Relaxed structures: amorphous Zr50Bi37Ti13 oxide

A learned potential made each cell by melting and quenching, and DFT then relaxed it at 0 K.

A cell of the glass, with its volume free (Bi14O67Ti5Zr18), relaxed in r2SCAN+rVV10:
104
Lattice="11.422 0 0 0 11.422 0 0 0 11.422" pbc="T T T"
Zr 4.724 10.168 0.269
O 8.294 4.294 0.629
O 4.025 0.828 0.674
Bi 6.294 3.648 0.907
O 0.232 9.921 0.901
Zr 9.721 9.135 1.093
O 10.35 7.161 1.202
O 1.26 0.824 1.346
O 9.812 2.158 1.276
O 3.629 6.058 1.274
Ti 2.325 7.543 1.295
Zr 8.558 6.068 1.532
Bi 5.492 7.106 1.486
O 1.312 6.005 1.673
O 7.915 8.146 1.743
O 3.767 8.716 1.697
O 8.626 10.752 1.786
O 5.602 10.542 2.045
O 2.616 2.899 2.386
Bi 0.419 2.479 2.487
O 6.889 5.384 2.608
Zr 8.684 1.241 2.731
Bi 4.137 1.282 2.716
O 7.119 2.633 2.797
O 1.497 8.35 2.807
Zr 0.849 10.516 2.781
Zr 2.801 4.921 2.883
O 9.794 5.357 2.951
Zr 11.4 6.74 2.999
Zr 7.196 9.742 3.017
O 10.555 8.947 3.114
O 10.817 0.481 3.187
O 2.691 11.263 3.356
O 4.505 4.13 3.672
O 1.057 4.98 3.898
O 5.787 8.463 3.937
O 7.411 0.084 3.997
O 3.345 6.67 4.075
Bi 3.681 8.844 4.125
Zr 6.41 4.143 4.303
O 9.45 2.041 4.419
O 8.279 8.722 4.517
O 0.752 2.123 4.753
Bi 10.313 4.358 4.904
O 10.707 6.733 5.011
O 0.521 10.489 4.974
Zr 10.239 8.988 5.13
Ti 10.776 0.892 5.309
O 5.876 5.836 5.359
O 8.16 4.378 5.497
O 9.546 10.857 5.676
O 5.677 2.792 5.828
Bi 2.532 1.54 5.901
Bi 6.808 7.897 5.892
Bi 7.648 0.485 6.144
Bi 3.898 6.037 6.091
O 4.306 8.142 6.255
O 0.556 8.366 6.282
O 6.305 10.119 6.327
O 3.218 10.814 6.637
O 9.94 1.719 6.861
O 9.483 8.101 6.926
O 0.821 0.673 6.954
Ti 11.162 6.747 7.042
Zr 1.326 10.029 6.989
O 10.269 5.09 7.065
O 1.458 6.182 7.389
O 2.71 2.886 7.545
Zr 8.33 4.271 7.561
Bi 5.286 2.897 7.862
Bi 4.834 10.042 7.856
O 7.475 2.511 8.124
O 5.558 0.765 8.181
O 6.881 5.427 8.156
O 11.13 10.114 8.34
O 8.536 10.972 8.287
Zr 10.587 0.771 8.546
O 4.528 6.747 8.581
O 2.09 8.961 8.637
O 7.238 8.381 8.7
Zr 9.128 9.014 8.674
O 10.787 7.113 8.953
Bi 1.477 3.675 9.166
Bi 2.489 6.928 9.212
O 11.127 2.61 9.314
O 9.142 4.534 9.405
Zr 7.283 0.789 9.59
Zr 6.305 6.825 9.624
O 0.822 0.292 10.007
O 9.301 1.094 10.093
Ti 10.009 5.944 10.209
Zr 0.753 9.718 10.286
O 2.532 2.475 10.498
O 10.01 9.313 10.508
O 6.19 10.86 10.492
O 8.494 6.775 10.768
O 7.258 2.321 10.886
Zr 9.489 3.007 10.901
O 2.819 10.457 10.858
O 5.322 8.257 10.955
O 1.657 7.982 11.103
Ti 2.249 0.839 11.233
O 10.854 4.684 11.207
O 6.063 5.662 11.285

A cell of the glass, with its volume free (Bi12O64Ti5Zr18), relaxed in r2SCAN+rVV10:
99
Lattice="11.1883 0 0 0 11.1883 0 0 0 11.1883" pbc="T T T"
O 4.574 8.873 0.011
O 10.555 2.31 0.087
O 6.288 3.66 0.239
O 4.002 6.213 0.701
O 8.254 6.563 0.736
O 1.227 6.841 0.815
Zr 1.121 1.379 0.899
O 2.758 2.657 1.039
O 2.124 10.687 0.972
Zr 4.958 2.374 1.065
O 4.432 0.388 1.564
Bi 9.742 3.749 1.668
Bi 10.346 7.527 1.764
O 6.662 9.921 1.866
O 11.036 0.129 2.094
Bi 6.039 5.579 2.073
Bi 8.726 10.969 2.142
Zr 2.766 6.691 2.195
O 6.484 1.629 2.449
O 4.552 3.837 2.43
O 0.421 2.996 2.453
O 3.221 8.524 2.822
O 9.2 2.078 3.041
Zr 2.573 3.366 2.981
Zr 2.065 10.225 2.953
O 1.958 1.247 3.133
O 7.525 4.249 3.054
O 10.109 5.786 3.079
O 0.592 8.641 3.146
O 9.136 8.977 3.189
Zr 5.539 11.022 3.237
O 1.978 5.227 3.277
O 4.541 6.474 3.464
O 7.461 6.784 3.549
Zr 11.032 1.363 3.823
Zr 7.432 2.477 4.206
Ti 8.606 5.458 4.153
O 3.78 10.471 4.199
O 6.21 9.363 4.369
Ti 10.58 9.529 4.38
O 9.565 11.17 4.524
Zr 4.487 8.17 4.592
O 0.849 10.76 4.639
O 3.366 2.992 4.803
O 6.127 0.967 4.869
O 9.058 3.815 5.048
Zr 7.753 8.186 5.073
O 0.57 2.389 5.426
O 6.463 3.675 5.583
O 9.954 8.555 5.704
Bi 2.561 1.113 5.81
O 5.908 7.264 5.82
O 8.481 6.158 5.874
Bi 0.528 4.48 6.019
O 3.152 7.802 6.006
O 8.118 1.852 6.291
Bi 4.342 4.228 6.319
Zr 8.092 4.058 6.912
O 7.61 8.775 6.983
Bi 9.688 0.565 7.131
Bi 6.192 0.962 7.124
O 4.165 2.205 7.243
O 2.213 4.085 7.184
O 1.958 10.114 7.159
O 10.235 4.195 7.543
O 6.61 5.261 7.686
O 1.591 1.475 7.793
Zr 6.452 7.315 7.794
Zr 2.666 8.318 7.853
O 0.8 7.326 8.139
Bi 9.995 8.427 8.16
O 7.992 11.087 8.297
O 6.835 2.7 8.351
O 4.71 8.116 8.454
Ti 1.417 11.005 8.713
O 9.699 1.822 8.82
O 10.917 10.408 8.839
Zr 2.803 2.803 8.983
O 4.234 4.236 9.005
O 8.201 7.257 8.99
Zr 10.453 3.524 9.536
Zr 6.135 4.283 9.52
O 2.717 9.861 9.481
O 1.255 4.129 9.629
O 8.472 4.453 9.551
O 2.784 6.91 9.558
O 5.964 6.361 9.991
Bi 7.924 1.039 10.097
Zr 0.934 6.272 10.067
O 1.873 1.113 10.177
O 10.398 7.449 10.197
O 4.331 1.742 10.297
Ti 8.894 6.183 10.337
O 5.993 10.925 10.28
Ti 4.392 7.241 10.364
O 10.483 5.119 10.921
Zr 3.842 10.911 10.857
Bi 6.869 9.149 11.099
O 8.734 10.47 11.157

A cell of the glass, with its volume free (Bi14O67Ti5Zr18), relaxed in r2SCAN+rVV10:
104
Lattice="11.2636 0 0 0 11.2636 0 0 0 11.2636" pbc="T T T"
O 6.393 5.591 0.013
O 6.442 8.531 0.011
O 2.377 7.455 0.081
O 0.014 2.623 0.199
Bi 11.069 0.413 0.432
Zr 2.004 3.358 0.477
O 9.127 4.365 0.648
O 6.946 11.019 0.617
Bi 10.729 7.967 0.694
O 3.478 4.798 0.846
O 6.288 3.147 0.982
O 9.089 1.604 1.051
O 0.457 4.672 1.213
Bi 4.375 6.892 1.218
O 8.199 6.997 1.329
O 1.879 9.716 1.446
O 9.722 9.974 1.42
Zr 7.26 1.418 1.752
Zr 7.465 5.035 1.806
Zr 7.581 9.135 1.759
O 2.214 2.023 2.011
Zr 10.196 3.208 2.053
O 5.538 5.499 2.538
O 10.83 1.13 2.777
O 8.193 3.336 2.888
O 6.099 8.452 2.881
O 5.471 1.39 2.954
O 3.414 7.519 3.049
O 7.722 10.965 3
Bi 4.452 3.314 3.117
O 10.104 5.537 3.086
Bi 1.016 5.692 3.083
O 0.486 7.768 3.132
Zr 2.042 9.034 3.313
O 9.042 8.602 3.359
Zr 9.755 10.716 3.378
O 0.341 3.294 3.648
Zr 1.476 1.129 3.743
O 7.665 5.625 3.941
O 3.001 10.897 3.873
Ti 9.108 6.885 4.03
O 0.488 10.343 4.017
Bi 5.178 10.961 4.195
Bi 5.674 6.975 4.435
O 2.828 2.69 4.577
O 8.35 1.698 4.735
O 5.768 3.605 4.867
Zr 7.74 3.696 5.02
O 0.889 5.274 5.298
O 9.437 10.502 5.421
Ti 0.304 3.405 5.485
O 10.011 6.88 5.535
O 7.452 7.793 5.464
O 2.205 8.066 5.547
O 0.538 1.453 5.603
O 4.628 0.921 5.832
O 9.837 3.761 5.858
Ti 8.397 0.639 6.121
Bi 10.889 8.992 6.054
O 3.612 5.352 6.168
Ti 2.08 6.317 6.186
O 6.876 10.741 6.232
O 5.037 8.197 6.418
Bi 3.519 3.088 6.534
O 7.675 4.943 6.729
O 1.454 3.356 7.022
Zr 7.053 8.818 7.118
O 7.233 1.89 7.193
Bi 3.38 9.337 7.163
Bi 9.646 5.462 7.391
Zr 5.639 0.671 7.549
O 9.604 1.121 7.458
O 9.222 8.599 7.531
Bi 5.662 5.575 7.761
O 1.355 6.465 7.789
O 0.187 10.249 7.797
Bi 0.476 1.203 7.893
O 3.52 1.034 8.132
O 5.338 9.969 8.203
O 6.745 7.336 8.62
O 10.161 3.433 8.803
O 7.759 10.304 8.892
O 6.114 3.84 8.98
O 2.835 8.381 8.982
Bi 8.515 2.08 9.128
Zr 9.801 9.777 9.117
O 4.094 5.548 9.506
O 5.656 0.976 9.63
O 8.896 5.625 9.563
Zr 2.124 6.277 9.664
O 10 0.472 9.816
Ti 3.649 0.882 9.927
O 1.457 4.338 9.979
O 1.898 0.321 10.213
Zr 6.141 10.225 10.2
O 0.075 6.496 10.287
Zr 7.68 6.945 10.424
Zr 10.617 4.621 10.485
O 9.101 8.428 10.512
O 0.214 9.412 10.455
O 3.65 2.556 10.698
Zr 5.144 4.038 10.678
Zr 2.278 9.472 10.739
O 4.121 10.417 10.708

A cell of the glass, with its volume free (Bi12O64Ti5Zr18), relaxed in r2SCAN+rVV10:
99
Lattice="11.3352 0 0 0 11.3352 0 0 0 11.3352" pbc="T T T"
Ti 2.411 6.446 0.045
O 7.731 0.494 0.093
Zr 11.011 4.924 0.087
O 9.173 7.856 0.097
O 1.719 4.689 0.342
Bi 11.266 8.899 0.356
Bi 4.091 9.8 0.376
O 10.706 2.778 0.731
O 9.881 10.865 0.816
O 1.626 11.076 0.946
O 5.37 8.22 1.153
O 7.1 5.938 1.475
O 9.738 5.263 1.627
Bi 7.571 3.645 1.687
O 2.872 6.886 1.848
Zr 5.027 6.143 1.922
Bi 1.26 2.698 1.98
O 5.448 3.977 1.984
Zr 8.715 7.052 2.112
Zr 8.296 10.951 2.179
O 10.553 8.105 2.432
O 6.245 10.823 2.371
O 7.795 8.86 2.549
O 3.76 9.833 2.552
O 8.129 1.509 2.727
O 3.364 1.583 2.784
Ti 5.828 9.061 2.818
Zr 2.23 11.073 2.982
O 0.604 4.315 3.289
O 3.766 5.154 3.448
O 0.679 1.08 3.501
Zr 4.314 3.195 3.58
O 5.675 7.242 3.552
O 8.165 3.979 3.718
Bi 2.103 6.402 3.774
O 9.749 10.665 3.784
O 1.071 9.488 3.89
Ti 10.603 9.091 3.975
Zr 10.093 4.505 4.122
O 9.297 6.484 4.073
O 5.957 2.697 4.53
O 5.314 9.491 4.596
Bi 5.063 0.252 4.692
Zr 7.896 2.097 4.754
O 9.923 2.439 4.907
O 2.854 11.123 4.964
O 3.291 7.676 5.053
O 7.232 0.223 5.329
O 3.343 3.144 5.341
Zr 11.115 0.829 5.368
Zr 5.59 7.743 5.714
O 7.633 8.533 5.657
O 10.433 8.544 5.712
O 6.853 6.015 5.783
Zr 2.253 9.286 5.808
O 10.231 4.878 6.05
Bi 8.882 6.809 6.245
O 0.813 2.031 6.537
O 0.814 10.707 6.474
O 7.794 2.795 6.669
O 9.674 11.174 6.683
Zr 2.803 2.007 6.792
Zr 7.747 10.226 6.801
O 4.487 0.728 6.87
Bi 6.143 4.337 6.908
O 5.874 9.405 7.157
O 4.778 6.726 7.281
O 1.163 8.273 7.3
O 3.363 9.552 7.4
Zr 10.858 9.587 7.549
Bi 9.695 3.382 7.699
O 8.079 4.882 7.998
O 8.93 9.04 8.283
O 3.306 3.014 8.359
Zr 4.843 10.727 8.378
O 6.973 11.14 8.611
Zr 2.279 8.746 9.007
O 5.631 4.834 9.085
Zr 4.82 6.771 9.244
O 8.779 1.876 9.434
O 2.721 6.768 9.425
O 0.35 9.43 9.454
O 2.849 10.869 9.479
O 6.889 7.155 9.563
O 4.613 8.863 9.594
O 5.115 1.082 9.773
O 10.073 4.547 9.761
O 0.064 0.831 9.887
Ti 7.047 1.279 9.966
Bi 7.644 5.082 10.055
Bi 7.801 8.935 10.151
Bi 4.258 3.083 10.259
Ti 1.722 0.485 10.579
O 6.694 2.994 10.627
Zr 9.874 1.244 11.024
O 2.435 2.008 11.039
O 0.472 6.797 11.225
O 2.399 8.559 11.209
O 4.324 5.975 11.262
